Relaxed structures from a DFT study of a free-standing (010) film of 5 cation layers cut from monoclinic (P21/c) ZrO2; bare

They can include metastable forms, forms that only their symmetry keeps from distorting, and reference structures, such as a clean host or a free molecule. Many lattices were held, and may come from another functional. Learned potentials proposed many of the starting structures, and made any amorphous part.

A film (20 O and 10 Zr atoms), relaxed in r2SCAN+rVV10:
30
Lattice="5.1297 0 0 0.84 5.2242 0 0 0 26.2" pbc="T T F"
O 0.434 2.427 7.009
O 3.41 5.065 7.001
Zr 1.513 1.139 8.057
Zr 4.484 3.745 8.051
O 0.859 5.065 8.832
O 2.989 2.431 8.893
O 0.416 2.536 9.637
O 3.481 5.016 9.612
Zr 4.067 1.093 10.446
Zr 1.885 3.776 10.471
O 0.669 0.428 11.335
O 3.211 2.604 11.64
O 3.3 0.117 12.113
O 0.858 3.197 12.164
Zr 1.696 1.327 12.895
Zr 4.315 3.645 13.304
O 5.152 1.775 14.036
O 2.711 4.855 14.086
O 2.799 2.368 14.56
O 5.341 4.545 14.865
Zr 4.125 1.197 15.73
Zr 1.943 3.88 15.754
O 0.465 2.438 16.563
O 3.368 5.183 16.587
O 3.021 2.543 17.307
O 0.861 5.134 17.369
Zr 1.526 1.231 18.149
Zr 4.497 3.837 18.144
O 0.446 2.548 19.191
O 3.44 5.136 19.199

A film (20 O and 10 Zr atoms), relaxed in r2SCAN+rVV10:
30
Lattice="5.1297 0 0 0.84 5.2242 0 0 0 26.4" pbc="T T F"
O 2.96 0.115 6.993
O 2.476 3.021 7.051
Zr 1.783 1.457 7.908
Zr 3.991 3.773 8.164
O 4.984 1.845 8.513
O 2.251 0.014 9.423
O 2.718 2.576 9.545
O 5.511 4.394 9.695
Zr 3.931 1.012 10.406
Zr 2.049 4.069 10.918
O 0.511 0.837 11.485
O 3.718 5.092 11.94
O 3.231 2.462 12.027
O 0.9 3.439 12.462
Zr 1.661 1.428 13.075
Zr 4.267 3.67 13.489
O 5.112 1.845 14.209
O 2.811 5.016 14.302
O 2.773 2.487 14.792
O 5.37 4.637 15.04
Zr 4.095 1.268 15.927
Zr 1.932 3.982 15.959
O 2.525 0.04 16.803
O 0.438 2.52 16.754
O 2.994 2.632 17.526
O 0.844 5.216 17.571
Zr 1.504 1.32 18.355
Zr 4.474 3.921 18.351
O 0.425 2.631 19.397
O 3.417 5.22 19.407

A film (20 O and 10 Zr atoms), relaxed in r2SCAN+rVV10:
30
Lattice="5.1297 0 0 0.84 5.2242 0 0 0 26.2" pbc="T T F"
O 5.518 2.583 7.013
O 3.365 5.221 7.006
Zr 1.467 1.295 8.062
Zr 4.439 3.901 8.055
O 5.944 5.219 8.835
O 2.944 2.586 8.897
O 5.5 2.689 9.64
O 3.437 5.169 9.616
Zr 4.023 1.244 10.45
Zr 1.841 3.929 10.472
O 0.626 0.579 11.337
O 3.167 2.755 11.642
O 3.257 0.267 12.115
O 0.815 3.347 12.165
Zr 1.652 1.476 12.897
Zr 4.27 3.791 13.302
O 5.108 1.921 14.034
O 2.665 5.001 14.083
O 2.755 2.514 14.558
O 5.296 4.69 14.863
Zr 4.081 1.341 15.728
Zr 1.898 4.025 15.749
O 2.483 0.104 16.584
O 0.421 2.584 16.558
O 2.976 2.69 17.303
O 5.106 0.057 17.364
Zr 1.48 1.379 18.144
Zr 4.451 3.986 18.138
O 2.555 0.059 19.194
O 5.53 2.696 19.185
